Relaxed structures: amorphous SiO2/HfO2 with an oxide layer of 50% Ce and 50% Yb

Each slab has the added oxide between SiO2 below and HfO2 above. Learned potentials melted, quenched and relaxed it. DFT then relaxed only its middle, for up to 12 steps.

A slab (Ce4Hf24O110Si24Yb4), relaxed in r2SCAN:
166
Lattice="10.5 0 0 0 10.5 0 0 0 29" pbc="T T F"
O 7.074 5.351 5.132
O 8.519 3.264 5.202
O 4.987 6.878 5.292
O 9.658 9.838 5.323
O 0.181 1.954 5.471
O 0.359 4.674 5.483
O 10.15 7.222 5.494
O 5.812 2.971 5.57
O 3.707 4.437 5.606
O 2.232 6.563 5.561
O 7.643 7.976 5.572
Si 7.146 3.866 5.8
Si 6.57 6.749 5.782
Si 9.993 3.36 5.894
Si 3.713 6.039 5.954
Si 9.18 8.419 5.999
Si 0.029 0.477 6.122
Si 0.732 6.16 6.063
O 3.584 1.677 6.215
Si 4.358 3.107 6.303
O 1.559 10.446 6.331
Si 2.772 0.63 7.173
O 7.267 3.893 7.425
O 6.54 6.491 7.37
O 9.819 3.483 7.505
O 9.779 0.637 7.567
O 3.912 6.239 7.558
O 9.44 8.628 7.618
O 0.684 6.24 7.693
O 3.672 9.899 7.775
O 4.418 3.445 7.874
O 2.139 1.494 8.401
Si 8.556 4.02 8.38
Si 5.299 6.483 8.382
Si 9.726 9.904 8.643
O 8.817 5.601 8.703
O 5.24 8.013 8.952
Si 10.233 6.382 9.091
Si 4.301 9.304 9.184
Si 4.795 3.794 9.373
O 0.634 9.729 9.422
O 5.235 5.341 9.532
O 8.403 3.087 9.694
O 8.544 9.877 9.761
Si 2.148 2.077 9.855
O 5.912 2.896 9.995
O 3.019 8.801 10.032
O 0.823 2.901 10.12
O 9.381 7.489 10.095
O 5.044 10.475 10.052
O 3.435 3.183 10.247
O 0.873 6.129 10.195
Si 1.8 9.704 10.557
O 2.287 0.753 10.772
Si 7.298 2.754 10.861
Si 8.505 8.644 10.876
O 7.043 1.194 11.35
O 7.019 8.206 11.393
Si 5.535 0.594 11.502
Si 0.543 3.088 11.73
O 10.459 4.527 12.023
O 1.389 9.191 12.013
O 4.513 1.722 12.12
Si 3.625 3.07 12.086
O 7.42 3.715 12.1
O 9.985 1.981 12.224
Ce 0.399 6.852 12.242
O 9.346 8.935 12.21
O 2.054 2.874 12.37
O 4.193 4.407 12.64
O 5.493 9.929 12.635
O 4.721 7.509 12.795
Si 6.08 8.365 12.754
Yb 10.42 0.099 13.071
Yb 8.936 4.025 13.498
O 2.063 7.135 13.613
O 9.756 6.064 13.785
O 1.904 0.501 13.967
Yb 3.847 5.983 14.076
Ce 3.034 9.23 14.096
O 6.827 8.153 14.18
O 0.075 3.143 14.593
O 9.935 0.117 15.066
O 2.333 4.912 15.434
O 8.346 4.654 15.465
O 4.858 4.804 15.705
O 4.276 7.641 15.662
Ce 1.007 1.873 15.829
O 6.281 2.516 15.912
Ce 0.065 5.602 15.889
O 10.349 7.671 15.932
O 2.127 9.292 15.96
O 5.126 9.995 15.973
Hf 6.284 8.175 16.124
O 3.406 2.59 16.373
Si 3.464 4.227 16.393
Hf 6.731 4.334 16.461
Hf 9.838 9.396 16.666
Hf 5.155 1.314 16.951
O 7.888 9.084 16.994
O 0.256 3.693 17.143
O 6.735 6.35 17.201
Hf 3.563 8.922 17.324
O 0.077 0.732 17.451
O 3.508 0.317 17.867
O 3.353 4.774 17.906
O 6.935 0.789 17.978
O 10.296 6.026 18.121
O 5.48 8.468 18.097
O 7.095 4.021 18.428
O 2.763 7.659 18.613
O 10.317 8.984 18.665
O 5.11 2.373 18.804
Hf 6.94 9.505 19.042
Hf 10.44 4.037 19.066
Hf 6.995 5.93 19.199
O 1.225 2.522 19.349
Hf 10.431 0.818 19.437
O 9.065 2.553 19.378
Hf 3.261 6.008 19.414
O 8.02 7.729 19.416
Yb 3.165 1.599 19.489
Hf 7.022 2.057 19.491
Hf 9.973 7.284 19.565
O 5.512 0.002 20.027
O 8.506 0.093 19.979
O 1.501 5.275 20.003
O 8.815 5.328 20.001
O 5.181 5.564 19.951
O 1.666 0.07 20.052
O 3.412 1.358 21.599
O 6.917 1.355 21.598
O 10.414 1.358 21.602
O 3.411 6.609 21.6
O 6.916 6.605 21.596
O 10.417 6.606 21.596
O 3.415 4.079 21.795
O 6.915 4.077 21.788
O 10.416 4.078 21.797
O 3.414 9.33 21.797
O 6.916 9.327 21.791
O 10.414 9.329 21.792
Hf 1.665 5.194 22.084
Hf 5.165 5.193 22.08
Hf 8.666 5.192 22.078
Hf 1.663 10.445 22.084
Hf 5.165 10.442 22.081
Hf 8.665 10.444 22.082
Hf 3.415 2.606 23.184
Hf 6.915 2.607 23.181
Hf 10.414 2.607 23.188
Hf 3.414 7.857 23.185
Hf 6.915 7.855 23.181
Hf 10.414 7.856 23.182
O 1.664 1.312 23.559
O 5.164 1.31 23.553
O 8.665 1.312 23.558
O 1.665 3.755 23.611
O 5.166 3.752 23.607
O 8.661 3.754 23.608
O 1.662 6.561 23.558
O 5.167 6.559 23.554
O 8.666 6.561 23.551
O 1.662 9.004 23.609
O 5.166 9.001 23.608
O 8.664 9.003 23.609

A slab (Ce4Hf24O110Si24Yb4), relaxed in r2SCAN:
166
Lattice="10.5 0 0 0 10.5 0 0 0 29" pbc="T T F"
O 1.726 0.815 5.212
O 8.563 4.352 5.265
O 8.873 7.211 5.345
O 9.904 9.843 5.333
O 4.494 1.259 5.41
O 7.326 1.817 5.535
O 9.898 2.016 5.57
O 2.766 3.223 5.593
O 5.592 3.574 5.817
Si 0.227 0.651 5.874
Si 2.967 1.622 5.904
Si 8.208 5.837 5.921
O 6.58 5.995 5.874
Si 8.563 2.838 5.951
Si 5.797 2.002 6.078
O 1.761 5.754 6.097
Si 9.53 8.482 6.16
Si 2.728 4.519 6.546
Si 5.654 4.928 6.682
O 0.451 7.987 6.714
O 4.114 5.325 6.808
Si 1.43 6.865 7.248
O 8.553 8.902 7.374
O 0.432 0.506 7.489
O 2.876 1.287 7.498
O 8.64 5.703 7.492
O 5.712 1.647 7.649
O 8.455 3.114 7.565
O 2.737 7.598 7.879
O 2.188 3.916 7.962
O 6.353 4.644 8.129
Si 7.969 4.474 8.339
Si 1.719 0.686 8.473
O 0.811 6.047 8.501
O 6.681 10.021 8.791
Si 6.594 1.146 8.922
Si 8.082 9.222 8.871
O 2.51 9.873 9.026
Si 3.251 8.448 9.142
O 8.148 1.384 9.224
Si 1.359 4.67 9.178
O 4.829 8.317 9.329
O 7.438 7.88 9.662
O 0.321 3.698 9.791
O 9.398 9.513 9.801
O 1.18 1.305 9.877
O 8.185 4.275 9.9
O 5.731 1.737 10.182
Si 5.984 7.897 10.428
Yb 9.233 2.593 10.464
O 2.14 5.357 10.498
O 2.734 7.955 10.645
O 0.172 7.277 10.829
O 5.542 6.406 10.979
Si 1.705 6.775 11.108
Si 10.028 8.744 11.071
Si 1.3 0.772 11.395
O 0.817 9.686 11.506
Si 6.174 2.288 11.629
O 6.026 8.942 11.682
O 5.725 3.818 11.856
O 7.708 1.831 11.995
O 2.668 0.675 12.185
Si 5.523 5.388 12.238
O 0.187 1.628 12.27
O 9.044 8.756 12.348
O 5.418 1.281 12.688
O 1.872 6.966 12.724
Yb 7.339 10.112 12.834
Yb 2.767 9.204 12.942
O 6.869 5.791 13.104
O 4.206 5.562 13.194
Hf 0.235 1.074 14.229
Si 5.015 1.089 14.231
O 7.204 8.278 14.345
O 1.114 9.658 14.345
O 4.145 10.21 14.287
Hf 2.629 6.071 14.359
Si 7.196 6.62 14.425
Yb 9.777 8.185 14.406
O 9.056 10.437 14.42
O 6.407 0.422 14.893
O 4.458 2.426 14.9
O 1.644 4.399 14.889
O 8.69 6.251 14.972
O 3.389 7.898 14.966
O 0.978 7.096 15.195
O 1.73 1.586 15.33
O 5.98 6.381 15.493
O 9.598 2.258 15.575
Ce 5.308 8.836 15.795
Hf 2.82 3.046 15.904
Ce 9.863 4.511 16.304
Hf 1.726 8.757 16.29
Ce 8.291 0.569 16.43
O 3.809 4.984 16.449
O 9.919 8.892 16.461
O 3.668 9.548 16.976
O 7.594 4.311 17.189
Hf 5.795 5.313 17.188
O 6.969 9.495 17.28
O 3.671 1.981 17.487
O 6.494 1.488 17.613
O 1.577 3.883 17.562
O 9.972 5.933 17.628
O 2.036 7.378 17.641
O 1.388 10.232 17.822
O 6.72 6.959 17.897
Hf 2.657 5.657 18.096
Ce 8.864 7.868 18.115
Si 5.099 2.14 18.198
O 5.525 3.655 18.531
O 8.977 0.07 18.574
O 4.508 6.095 18.703
O 9.625 3.353 18.809
Hf 3.29 10.328 18.822
Hf 7.657 3.618 19.167
Hf 6.693 -0.001 19.333
O 4.954 9.088 19.273
O 4.859 1.103 19.444
Hf 0.971 3.361 19.469
Hf 0.351 10.175 19.545
Hf 5.787 7.322 19.633
O 10.171 8.369 19.553
O 1.782 1.571 19.802
O 2.058 5.018 19.885
O 7.395 8.658 19.946
O 7.451 1.771 20.017
O 7.371 5.37 19.958
O 2.205 9.194 19.981
O 0.858 3.497 21.599
O 6.108 3.497 21.605
O 0.856 6.998 21.6
O 6.106 7 21.605
O 0.856 10.497 21.6
O 6.104 10.498 21.606
O 3.387 3.498 21.798
O 8.635 3.499 21.802
O 3.385 6.998 21.799
O 8.633 7.001 21.803
O 3.383 10.498 21.799
O 8.633 10.499 21.802
Hf 2.273 1.748 22.083
Hf 7.522 1.749 22.09
Hf 2.274 5.246 22.083
Hf 7.523 5.249 22.089
Hf 2.272 8.748 22.083
Hf 7.52 8.749 22.092
Hf 4.858 3.497 23.189
Hf 10.111 3.498 23.187
Hf 4.856 6.997 23.189
Hf 10.109 6.998 23.186
Hf 4.856 10.498 23.19
Hf 10.109 10.498 23.186
O 0.904 1.749 23.554
O 3.711 1.749 23.612
O 6.153 1.748 23.562
O 8.964 1.749 23.615
O 0.905 5.246 23.554
O 3.712 5.248 23.613
O 6.153 5.247 23.559
O 8.965 5.251 23.614
O 0.904 8.748 23.557
O 3.711 8.748 23.611
O 6.152 8.748 23.564
O 8.964 8.75 23.615

A slab (Ce4Hf24O110Si24Yb4), relaxed in r2SCAN:
166
Lattice="10.5 0 0 0 10.5 0 0 0 29" pbc="T T F"
O 9.453 1.031 5.091
O 2.692 1.472 5.103
O 0.976 9.902 5.083
O 3.265 4.152 5.326
O 4.354 6.725 5.349
O 9.105 8.671 5.29
O 3.424 9.337 5.276
O 8.498 3.562 5.472
Si 9.963 10.041 5.602
O 0.69 3.065 5.721
Si 2.359 10.477 5.698
O 5.934 4.643 5.761
O 8.193 6.123 5.816
Si 9.647 2.476 5.886
Si 2.338 2.895 5.853
Si 4.397 5.188 5.964
Si 4.208 8.184 6.096
Si 7.524 4.675 6.201
Si 8.807 7.499 6.423
O 5.645 8.907 6.375
O 9.979 10.101 7.225
O 2.252 0.192 7.33
O 10.143 7.243 7.286
O 9.347 2.107 7.449
O 2.799 2.696 7.41
O 3.351 7.867 7.449
O 3.961 5.355 7.532
O 7.769 8.031 7.53
O 7.481 0.161 7.576
Si 6.704 9.219 7.56
O 7.533 4.379 7.787
Si 9.003 0.622 8.006
Si 2.952 1.328 8.275
Si 3.072 6.487 8.285
O 1.5 6.109 8.418
O 4.458 0.77 8.538
Si 10.432 6.366 8.648
O 9.758 4.876 8.843
O 6.03 9.247 9.025
Si 8.192 4.526 9.226
O 9.33 0.559 9.576
O 3.626 6.929 9.72
Si 5.242 10.483 9.707
O 2.359 1.487 9.765
O 7.622 5.853 9.963
O 9.92 7.181 9.965
O 7.808 3.188 10.085
O 6.127 1.037 10.585
O 4.254 9.592 10.662
Si 3.651 8.075 10.838
Si 8.624 6.771 10.918
Si 9.778 0.807 11.117
Si 7.147 2.181 11.216
Si 2.089 1.668 11.381
O 0.45 1.915 11.369
O 7.802 8.078 11.427
O 2.126 8.248 11.442
O 10.337 9.888 11.728
O 8.427 1.362 11.838
O 4.516 7.371 11.987
O 3.086 2.667 12.121
O 8.989 5.797 12.134
O 2.232 0.24 12.199
Si 1.293 9.423 12.302
O 6.48 3.077 12.399
Ce 6.302 8.523 12.875
Yb 7.851 4.619 13.365
Yb 2.889 7.016 13.539
Yb 4.377 3.217 13.72
O 1.551 5.384 13.696
O 1.257 8.698 13.742
O 6.834 6.563 14.024
O 6.738 10.278 14.006
O 4.357 5.415 14.11
O 4.637 8.399 14.233
O 9.216 4.706 14.943
Si 5.679 5.796 14.963
O 5.154 1.656 15.124
O 2.787 3.098 15.171
O 6.479 4.401 15.175
Si 6.402 0.609 15.368
Ce 1.046 4.495 15.366
O 2.659 7.274 15.667
O 7.836 1.292 15.867
O 10.103 10.372 15.921
Hf 4.196 8.48 16.146
Ce 0.864 8.614 16.082
O 10.394 2.565 16.212
O 2.748 9.867 16.157
Si 9.402 1.251 16.426
Yb 3.132 1.421 16.41
O 0.175 6.383 16.395
O 5.498 6.657 16.353
O 5.738 10.025 16.472
Ce 8.358 5.747 16.557
O 9.002 7.373 17.892
O 9.405 1.365 18.063
O 1.784 1.612 18.103
O 4.355 1.367 18.15
O 9.521 4.646 18.161
O 1.534 4.667 18.244
O 6.929 4.83 18.211
O 1.386 8.073 18.235
O 4.193 8.244 18.164
O 4.395 4.676 18.321
O 6.788 1.279 18.542
O 6.645 8.245 18.476
Hf 0.267 2.923 18.562
Hf 0.292 6.375 18.602
Hf 5.466 6.491 18.65
Hf 5.64 10.055 18.655
Hf 5.523 3.005 18.783
O 9.259 9.786 19.738
Hf 8.329 1.018 19.837
Hf 2.842 1.2 19.811
Hf 2.931 4.721 19.807
Hf 8.206 8.144 19.786
Hf 2.755 8.339 19.785
Hf 8.214 4.684 19.88
O 4.082 10.017 19.905
O 9.323 2.903 20.023
O 4 6.53 19.992
O 4.049 2.943 20.112
O 9.38 6.402 20.122
O 1.553 6.441 20.25
O 1.506 2.974 20.259
O 6.758 3.174 20.313
O 6.772 6.376 20.258
O 1.653 10.022 20.301
O 6.82 9.98 20.324
O 2.714 1.229 21.933
O 7.965 1.228 21.934
O 2.714 4.723 21.931
O 7.963 4.725 21.936
O 2.712 8.228 21.928
O 7.961 8.226 21.933
O 0.186 1.232 22.129
O 5.436 1.224 22.122
O 0.184 4.727 22.127
O 5.435 4.721 22.128
O 0.184 8.228 22.129
O 5.434 8.222 22.125
Hf 1.303 2.979 22.417
Hf 6.553 2.973 22.416
Hf 1.298 6.477 22.412
Hf 6.549 6.473 22.416
Hf 1.3 9.979 22.415
Hf 6.551 9.974 22.415
Hf 3.968 1.223 23.516
Hf 9.216 1.228 23.52
Hf 3.965 4.721 23.517
Hf 9.216 4.725 23.52
Hf 3.962 8.222 23.514
Hf 9.213 8.226 23.519
O 2.673 2.977 23.892
O 5.115 2.969 23.941
O 7.922 2.977 23.892
O 10.365 2.979 23.945
O 2.668 6.478 23.884
O 5.109 6.471 23.94
O 7.918 6.479 23.891
O 10.361 6.475 23.941
O 2.67 9.974 23.888
O 5.112 9.973 23.938
O 7.919 9.977 23.891
O 10.361 9.978 23.94

A slab (Ce4Hf24O110Si24Yb4), relaxed in r2SCAN:
166
Lattice="10.5 0 0 0 10.5 0 0 0 29" pbc="T T F"
O 9.097 1.572 5.048
O 8.231 4.339 5.137
O 7.171 6.848 5.139
O 8.261 9.441 5.194
O 0.413 10.182 5.438
Si 9.341 0.075 5.7
Si 8.939 3.014 5.84
O 5.529 4.785 5.809
Si 7.1 5.345 5.819
Si 7.196 8.347 5.826
O 5.653 8.899 5.844
O 3.192 10.084 5.79
O 5.599 0.946 6.023
O 2.897 3.779 6.262
O 10.487 3.394 6.351
Si 4.717 10.113 6.409
Si 1.708 10.411 6.421
O 1.726 1.472 6.86
O 7.702 2.66 6.864
Si 1.526 3.075 6.925
Si 4.393 4.19 6.867
Si 6.295 1.896 7.161
O 9.164 0.213 7.317
O 7.541 5.536 7.378
O 7.702 8.119 7.356
O 5.116 2.912 7.563
O 1.435 9.415 7.678
O 4.487 10.1 8.018
O 4.138 5.215 8.1
Si 7.386 6.855 8.322
O 6.744 0.899 8.352
O 1.603 3.578 8.458
Si 8.28 0.438 8.638
O 5.848 6.997 8.821
O 0.108 5.55 9.004
Si 1.436 9.251 9.269
Si 4.787 5.931 9.367
O 8.445 6.87 9.505
O 8.799 1.661 9.602
O 0.48 8.018 9.623
O 8.168 9.642 9.616
Si 4.365 9.908 9.616
Si 0.878 4.318 9.698
O 2.948 9.125 9.842
Si 10.013 6.757 9.912
O 0.81 0.074 9.967
O 3.638 6.698 10.194
O 4.229 0.844 10.332
O 5.631 9.144 10.27
O 5.48 4.867 10.392
O 10.367 3.412 10.541
O 1.934 4.88 10.817
Si 7.13 9.419 10.859
Si 9.282 2.313 10.998
Si 2.798 6.083 11.42
Si 0.904 0.469 11.534
O 10.076 6.407 11.455
Si 3.77 1.423 11.774
O 2.136 1.457 11.797
O 4.285 2.951 11.775
O 7.073 0.199 11.852
O 10.041 1.22 11.924
Si 5.015 4.338 11.853
O 7.644 8.256 11.903
O 8.208 3.01 12.012
O 3.929 5.441 12.449
O 2.2 7.23 12.373
O 0.998 9.612 12.429
O 6.213 4.421 12.911
Yb 8.873 6.853 13.017
O 4.269 0.657 13.061
Si 1.371 8.306 13.274
Si 7.609 3.681 13.362
O 5.076 8.676 13.526
Ce 7.109 9.765 13.779
O 8.484 4.936 13.916
O 0.122 7.608 14.033
O 9.047 0.02 14.326
Ce 4.366 7.077 14.431
O 2.334 8.68 14.542
O 7.275 2.759 14.656
O 7.558 7.441 14.758
Yb 3.798 10.376 14.907
O 1.775 1.147 15.233
O 6.017 0.229 15.309
Hf 10.396 0.538 15.578
O 4.512 2.378 15.775
O 2.808 6.165 15.793
Ce 7.673 5.8 16.048
O 5.486 5.834 16.052
O 4.559 8.575 16.098
Hf 6.34 1.971 16.239
Yb 1.01 7.443 16.154
O 9.823 5.999 16.452
O 10.355 9.322 16.593
O 9.583 1.928 16.668
Ce 2.745 2.368 16.884
O 3.439 0.311 17.223
Hf 3.996 6.117 17.465
O 6.739 3.444 17.596
O 3.529 4.2 17.837
O 2.773 7.778 17.771
O 6.101 0.348 17.941
Hf 4.562 9.325 17.948
O 0.932 0.63 18.203
O 0.954 3.81 18.171
O 5.431 7.445 18.301
O 0.362 7.516 18.427
Yb 9.987 5.515 18.541
O 7.888 5.978 18.509
Hf 10.103 2.244 18.595
Hf 10.03 9.419 18.579
O 8.248 8.757 19.095
O 8.954 0.684 19.164
O 8.963 3.7 19.339
O 3.177 2.225 19.355
Hf 7.022 3.962 19.498
O 3.269 5.941 19.532
Hf 6.861 7.372 19.642
O 3.297 9.351 19.644
Hf 7.072 0.329 19.666
Hf 2.339 4.112 19.668
Hf 2.042 7.563 19.658
Hf 2.215 0.556 19.768
O 6.321 2.17 20.158
O 6.05 5.58 20.245
O 0.862 5.669 20.208
O 5.964 9.22 20.197
O 0.764 9.311 20.198
O 0.802 2.177 20.269
O 2.027 0.448 21.828
O 7.279 0.455 21.835
O 7.279 3.946 21.835
O 2.029 3.951 21.829
O 2.028 7.449 21.833
O 7.278 7.45 21.834
O 10 0.449 22.024
O 4.751 0.451 22.024
O 4.751 3.949 22.028
O 10.001 3.951 22.026
O 4.752 7.449 22.029
O 10 7.45 22.027
Hf 0.615 2.2 22.31
Hf 5.868 2.2 22.32
Hf 0.616 5.701 22.316
Hf 5.865 5.699 22.318
Hf 0.616 9.2 22.314
Hf 5.866 9.201 22.315
Hf 3.279 0.448 23.414
Hf 8.531 0.449 23.418
Hf 3.279 3.948 23.416
Hf 8.531 3.949 23.419
Hf 3.28 7.448 23.417
Hf 8.53 7.449 23.418
O 1.985 2.2 23.783
O 4.426 2.197 23.842
O 7.236 2.203 23.798
O 9.679 2.199 23.839
O 1.985 5.7 23.791
O 4.427 5.698 23.842
O 7.236 5.701 23.791
O 9.678 5.699 23.842
O 1.985 9.204 23.789
O 4.426 9.199 23.839
O 7.236 9.203 23.789
O 9.678 9.2 23.842

A slab (Ce4Hf24O110Si24Yb4), relaxed in r2SCAN:
166
Lattice="10.5 0 0 0 10.5 0 0 0 29" pbc="T T F"
O 8.393 4.509 5.016
O 8.244 7.063 5.006
O 7.973 9.884 5.091
O 0.347 5.81 5.228
O 7.394 2.097 5.359
O 5.726 4.216 5.491
O 3.001 4.612 5.52
Si 9.213 5.822 5.543
O 9.852 1.128 5.695
Si 7.237 3.66 5.795
Si 8.273 8.459 5.848
Si 8.248 0.815 5.867
O 0.649 3.451 5.938
Si 1.443 4.853 6.031
O 4.195 2.248 6.128
Si 4.308 3.884 6.215
O 9.821 8.393 6.285
Si 0.405 1.994 6.575
O 1.873 1.411 6.825
O 1.326 9.439 7.095
Si 3.43 1.327 7.215
O 9.158 5.789 7.17
O 7.431 8.527 7.263
O 3.8 10.243 7.32
O 7.784 0.582 7.421
O 7.485 3.846 7.408
O 1.698 5.361 7.561
Si 0.031 8.687 7.687
O 4.382 4.26 7.819
O 3.086 7.684 7.882
Si 2.68 9.255 7.942
O 10.147 2.132 7.97
Si 8.338 4.94 8.266
Si 7.905 9.722 8.302
Si 1.965 6.646 8.501
O 0.535 7.417 8.558
O 9.495 9.501 8.631
O 3.798 1.893 8.687
Si 4.351 3.327 9.154
O 9.526 4.248 9.228
O 7.436 5.775 9.256
Si 9.608 2.603 9.396
O 2.317 9.605 9.506
O 8.148 2.038 9.702
O 7.17 9.748 9.69
O 5.808 3.235 9.811
O 2.188 6.162 10.03
O 4.696 10.057 10.127
O 3.341 3.916 10.261
O 0.02 2.478 10.742
Si 6.974 2.532 10.728
Si 3.269 9.749 10.84
Si 6.121 10.167 10.829
Si 3.199 5.32 11.065
Yb 6.732 5.617 11.234
O 6.364 1.182 11.372
Ce 0.049 5.159 11.36
O 4.6 5.969 11.4
O 2.886 0.548 11.747
O 7.442 3.706 11.685
O 8.741 6.372 11.751
O 3.427 8.456 11.769
O 6.314 9.262 12.136
O 2.189 5.102 12.317
Si 10.131 2.174 12.384
O 8.839 1.299 12.572
O 10.115 3.77 12.861
O 0.244 6.735 12.987
O 0.922 1.541 13.078
O 6.449 6.618 13.162
Si 2.288 0.727 13.252
Si 9.123 6.931 13.258
Ce 4.923 7.836 13.306
Yb 7.49 10.469 13.645
O 8.59 8.323 13.842
O 2.118 9.78 13.92
O 3.21 1.61 14.288
O 5.793 0.962 14.386
Yb 1.695 5.992 14.366
O 8.737 5.892 14.456
O 3.315 7.353 14.75
Si 4.471 1.151 15.241
O 8.644 0.177 15.297
O 6.357 8.891 15.334
O 0.928 7.413 15.73
Hf 7.762 7.398 15.684
Hf 2.262 8.886 15.667
O 10.301 2.304 15.784
O 0.917 4.673 15.783
Yb 9.21 4.317 15.88
O 6.321 6.172 15.983
O 4.043 10.188 15.987
Si 9.864 0.762 16.063
O 0.665 10.23 16.171
O 4.64 2.183 16.5
O 9.1 6.308 16.967
Ce 1.506 3.121 17.232
O 7.609 3.732 17.175
Hf 5.674 9.538 17.178
O 9.502 0.763 17.662
O 4.514 7.94 17.674
O 7.145 8.135 17.689
O 6.676 0.72 17.846
Hf 5.708 6.32 17.838
O 2.078 8.532 17.779
O 2.146 1.064 17.882
Hf 6.061 2.734 17.869
O 4.947 4.477 17.938
Ce 0.597 6.552 17.886
O 2.347 5.078 18.017
O 10.178 4.014 18.068
Hf 0.73 10.039 18.289
O 9.973 8.462 18.459
O 7.279 5.871 18.954
Hf 8.597 4.431 19.216
O 4.537 10.036 19.166
Hf 8.223 0.805 19.264
Hf 8.321 7.701 19.428
O 7.551 2.679 19.469
Hf 3.602 4.485 19.467
Hf 3.311 8.202 19.466
Hf 3.25 1.068 19.565
O 2.245 2.937 19.58
O 4.816 2.661 19.684
O 4.55 6.421 19.743
O 10.222 0.404 19.79
O 9.714 6.109 19.823
O 7.721 9.61 20.03
O 2.077 9.935 19.98
O 1.756 7.01 20.082
O 7.142 7.195 21.043
O 9.507 8.204 21.214
O 8.982 4.045 21.289
O 3.81 4.603 21.481
O 3.827 1.223 21.641
O 6.441 1.221 21.59
O 9.147 1.325 21.619
O 6.338 4.668 21.6
O 3.877 8.072 21.605
Hf 10.235 10.133 21.555
O 1.056 4.695 21.824
Hf 0.386 6.692 21.807
Hf 5.317 2.949 21.977
Hf 5.423 6.483 22.007
O 1.127 1.036 22.149
Hf 10.485 2.893 22.084
Hf 5.224 10.162 22.32
O 1.149 8.64 22.354
Hf 7.998 7.904 22.678
O 6.023 8.431 22.809
Hf 7.91 4.596 23.002
O 9.302 6.328 23.015
Hf 2.603 4.698 23.127
O 8.737 9.804 23.117
Hf 7.777 1.283 23.155
Hf 2.703 1.419 23.288
Hf 2.843 8.045 23.264
O 3.95 3.019 23.517
O 6.671 3.035 23.485
O 4.028 6.311 23.526
O 6.872 6.27 23.504
O 9.146 2.952 23.637
O 1.574 6.454 23.568
O 1.472 3.028 23.689
O 3.404 10 23.712
O 6.161 0.339 23.895
